Relaxed structures: P63/mmc TaS2(0001) on P63/mmc PdTe(10-10)

10 cells of TaS2(0001) on 4 of PdTe(10-10), with [1-100] along [0001]; the film is strained by +0.4% and −0.8% in the plane and +0.1% along its normal. The learned potential PET-MAD placed the film on the substrate, for up to three pairs of terminations. DFT then relaxed up to 6 Å on each side of the interface, with the rest of the substrate held and the rest of the film rigid, and the same atoms of each slab alone.

The interface (32 Pd, 40 S, 20 Ta and 32 Te atoms), relaxed in r2SCAN+rVV10:
124
Lattice="0 5.7084 0 -16.6803 0 0 0 0 38.4" pbc="T T F"
Te -16.674 1.414 6.744
Te -12.503 1.414 6.744
Te -8.333 1.414 6.744
Te -4.163 1.414 6.744
Pd -14.59 0.009 7.949
Pd -10.42 0.009 7.949
Pd -6.25 0.009 7.949
Pd -2.08 0.009 7.949
Pd -14.588 2.82 7.943
Pd -10.418 2.82 7.943
Pd -6.248 2.82 7.943
Pd -2.078 2.82 7.943
Te -16.675 4.269 8.963
Te -12.505 4.269 8.963
Te -8.335 4.269 8.963
Te -4.165 4.269 8.963
Te -14.594 1.422 10.34
Te -10.424 1.422 10.34
Te -6.254 1.422 10.34
Te -2.084 1.422 10.34
Pd -12.511 2.861 11.471
Pd -8.341 2.861 11.471
Pd -4.171 2.861 11.471
Pd -0.001 2.861 11.471
Pd -12.51 5.695 11.469
Pd -8.34 5.695 11.469
Pd -4.17 5.695 11.469
Pd 0 5.695 11.469
Te -14.595 4.281 12.666
Te -10.425 4.281 12.666
Te -6.255 4.281 12.666
Te -2.085 4.281 12.666
Te -12.51 1.427 13.87
Te -8.34 1.427 13.87
Te -4.17 1.427 13.87
Te 0 1.427 13.87
Pd -14.595 2.827 15.086
Pd -10.424 2.825 15.097
Pd -6.256 2.825 15.097
Pd -2.085 2.826 15.087
Pd -14.598 5.704 15.105
Pd -10.428 5.701 15.106
Pd -6.252 5.701 15.106
Pd -2.082 5.704 15.105
Te 0.001 4.249 16.206
Te -12.515 4.25 16.199
Te -8.34 4.253 16.189
Te -4.164 4.25 16.198
Te -14.594 1.348 17.61
Te -10.423 1.388 17.586
Te -6.253 1.39 17.585
Te -2.082 1.35 17.608
Pd -16.678 2.8 18.591
Pd -12.51 2.809 18.577
Pd -8.338 2.818 18.562
Pd -4.166 2.81 18.576
Pd -12.494 5.64 18.604
Pd -4.181 5.641 18.601
Pd 0.002 5.628 18.626
Pd -8.337 5.654 18.583
Te -10.406 4.227 19.733
Te -6.268 4.228 19.732
Te -14.58 4.202 19.752
Te -2.096 4.203 19.751
S -16.65 0.473 22.475
S -13.309 0.485 22.478
S -9.976 0.499 22.477
S -6.642 0.499 22.477
S -3.309 0.486 22.478
S -11.645 3.358 22.53
S -8.309 3.366 22.51
S -4.973 3.359 22.528
S -14.978 3.342 22.559
S -1.641 3.343 22.558
Ta -16.65 2.347 24.064
Ta -13.307 2.357 24.065
Ta -9.974 2.372 24.058
Ta -6.644 2.372 24.058
Ta -3.312 2.357 24.065
Ta -14.979 5.306 24.069
Ta -11.643 5.301 24.061
Ta -8.309 5.3 24.051
Ta -4.975 5.301 24.061
Ta -1.638 5.306 24.069
S -16.649 0.485 25.634
S -13.31 0.486 25.629
S -9.974 0.49 25.618
S -6.644 0.491 25.618
S -3.309 0.486 25.629
S -14.981 3.36 25.594
S -11.642 3.364 25.591
S -8.309 3.368 25.584
S -4.977 3.364 25.591
S -1.637 3.36 25.594
S -14.983 1.447 28.585
S -11.646 1.447 28.585
S -8.31 1.447 28.585
S -4.974 1.447 28.585
S -1.638 1.447 28.585
S -16.651 4.301 28.585
S -13.315 4.301 28.585
S -9.979 4.301 28.585
S -6.642 4.301 28.585
S -3.306 4.301 28.585
Ta -16.653 2.391 30.131
Ta -13.316 2.391 30.131
Ta -9.98 2.391 30.131
Ta -6.644 2.391 30.131
Ta -3.308 2.391 30.131
Ta -14.985 5.245 30.131
Ta -11.649 5.245 30.131
Ta -8.312 5.245 30.131
Ta -4.976 5.245 30.131
Ta -1.64 5.245 30.131
S -14.987 1.442 31.692
S -11.651 1.442 31.692
S -8.315 1.442 31.692
S -4.979 1.442 31.692
S -1.643 1.442 31.692
S -16.655 4.296 31.692
S -13.319 4.296 31.692
S -9.983 4.296 31.692
S -6.647 4.296 31.692
S -3.311 4.296 31.692

The strained slab of P63/mmc TaS2(0001) alone (40 S and 20 Ta atoms), relaxed in r2SCAN+rVV10:
60
Lattice="0 5.7084 0 -16.6803 0 0 0 0 22.4" pbc="T T F"
S -16.645 0.474 6.607
S -13.309 0.474 6.607
S -9.973 0.473 6.607
S -6.637 0.474 6.607
S -3.301 0.474 6.608
S -14.976 3.328 6.607
S -11.64 3.328 6.607
S -8.305 3.328 6.607
S -4.97 3.328 6.607
S -1.633 3.328 6.607
Ta -16.644 2.382 8.166
Ta -13.308 2.381 8.166
Ta -9.972 2.381 8.166
Ta -6.637 2.381 8.166
Ta -3.301 2.382 8.165
Ta -14.976 5.235 8.166
Ta -11.64 5.236 8.166
Ta -8.304 5.236 8.166
Ta -4.969 5.235 8.166
Ta -1.632 5.235 8.165
S -16.645 0.476 9.715
S -13.309 0.476 9.716
S -9.973 0.476 9.717
S -6.637 0.476 9.717
S -3.301 0.476 9.715
S -14.976 3.33 9.716
S -11.64 3.33 9.717
S -8.305 3.33 9.717
S -4.969 3.33 9.716
S -1.633 3.33 9.716
S -14.982 1.438 12.685
S -11.646 1.438 12.685
S -8.31 1.438 12.685
S -4.974 1.438 12.685
S -1.638 1.438 12.685
S -16.65 4.292 12.685
S -13.314 4.292 12.685
S -9.978 4.292 12.685
S -6.642 4.292 12.685
S -3.306 4.292 12.685
Ta -16.652 2.381 14.232
Ta -13.316 2.381 14.232
Ta -9.98 2.381 14.232
Ta -6.644 2.381 14.232
Ta -3.308 2.381 14.232
Ta -14.984 5.236 14.232
Ta -11.648 5.236 14.232
Ta -8.312 5.236 14.232
Ta -4.976 5.236 14.232
Ta -1.64 5.236 14.232
S -14.986 1.432 15.792
S -11.65 1.432 15.792
S -8.314 1.432 15.792
S -4.978 1.432 15.792
S -1.642 1.432 15.792
S -16.654 4.287 15.792
S -13.318 4.287 15.792
S -9.982 4.287 15.792
S -6.646 4.287 15.792
S -3.31 4.287 15.792
